Relaxed structures from a DFT study of the etch step CH3Cl(g) → CH3 (on 1 O and 1 Sr) + Cl (on 2 Sr) (CH3Cl breaking its C-Cl bond) on bare tetragonal SrTiO3(001), SrO-ended

They can include metastable forms and reference structures, such as a clean host or a free molecule. Learned potentials proposed many of the starting structures, and made any amorphous part.

A slab (CClH3O56Sr24Ti16), relaxed in r2SCAN+rVV10 with the first 40 atoms held:
101
Lattice="11.0046 0 0 0 11.0046 0 0 0 25" pbc="T T F"
O 5.495 0.001 6
O 10.998 0.001 6
O 2.754 2.752 6
O 8.257 2.752 6
O 5.495 5.503 6
O 10.998 5.503 6
O 2.754 8.255 6
O 8.257 8.255 6
Sr 2.751 0.003 6.193
Sr 8.253 0.003 6.193
Sr 5.499 2.754 6.193
Sr 11.001 2.754 6.193
Sr 2.751 5.505 6.193
Sr 8.253 5.505 6.193
Sr 5.499 8.256 6.193
Sr 11.001 8.256 6.193
Ti 5.501 0.002 7.918
Ti 11.003 0.002 7.918
Ti 2.749 2.753 7.918
Ti 8.252 2.753 7.918
Ti 5.501 5.505 7.918
Ti 11.003 5.505 7.918
Ti 2.749 8.256 7.918
Ti 8.252 8.256 7.918
O 4.061 1.313 7.957
O 9.564 1.313 7.957
O 1.31 1.441 7.95
O 6.812 1.441 7.95
O 4.188 4.064 7.957
O 9.69 4.064 7.957
O 1.437 4.192 7.951
O 6.939 4.192 7.951
O 4.061 6.816 7.957
O 9.564 6.816 7.957
O 1.31 6.943 7.95
O 6.812 6.943 7.95
O 4.188 9.567 7.957
O 9.69 9.567 7.957
O 1.437 9.694 7.951
O 6.939 9.694 7.951
O 0.015 0.015 9.924
Sr 2.75 0.003 9.923
O 5.505 0.004 9.916
Sr 8.248 0.003 9.916
O 2.731 2.738 9.919
O 8.249 2.747 9.918
Sr 5.502 2.752 9.918
Sr 11.003 2.754 9.921
O 0.007 5.505 9.916
Sr 2.748 5.506 9.917
O 5.514 5.513 9.912
Sr 8.252 5.502 9.916
O 8.239 8.246 9.911
Sr 0 8.252 9.917
O 2.74 8.255 9.918
Sr 5.5 8.254 9.916
O 4.08 4.185 11.839
O 9.573 9.675 11.841
Ti 5.499 0.001 11.914
O 1.42 1.327 11.947
O 6.925 1.328 11.886
O 4.173 1.425 11.877
O 9.68 1.425 11.886
Ti 2.755 2.756 11.92
Ti 8.255 2.751 11.919
O 1.323 4.077 11.885
O 6.83 4.08 11.881
O 9.578 4.176 11.873
Ti 0.001 5.499 11.916
Ti 5.501 5.502 11.908
O 1.423 6.831 11.888
O 6.925 6.831 11.885
O 4.175 6.932 11.877
O 9.675 6.926 11.872
Ti 2.75 8.256 11.918
Ti 8.252 8.253 11.905
O 1.324 9.585 11.886
O 6.825 9.581 11.878
O 4.075 9.68 11.874
Ti 11 11 11.915
Sr 5.497 2.759 13.641
Sr 2.764 5.497 13.64
Sr 8.254 5.502 13.634
Sr 10.995 8.246 13.629
Sr 5.502 8.253 13.634
Sr 8.248 10.992 13.627
Sr 11.003 2.761 13.661
Sr 2.768 11.001 13.663
O 2.82 2.82 13.823
O 8.262 2.758 13.837
O 5.489 5.497 13.828
O 10.99 5.499 13.833
O 2.756 8.267 13.838
O 8.262 8.263 13.829
O 10.929 10.935 13.843
O 5.492 11 13.833
H 10.891 10.848 15.963
Cl 1.495 1.473 16.349
C 0.304 0.241 16.893
H 10.565 0.741 17.508
H 0.837 10.495 17.47
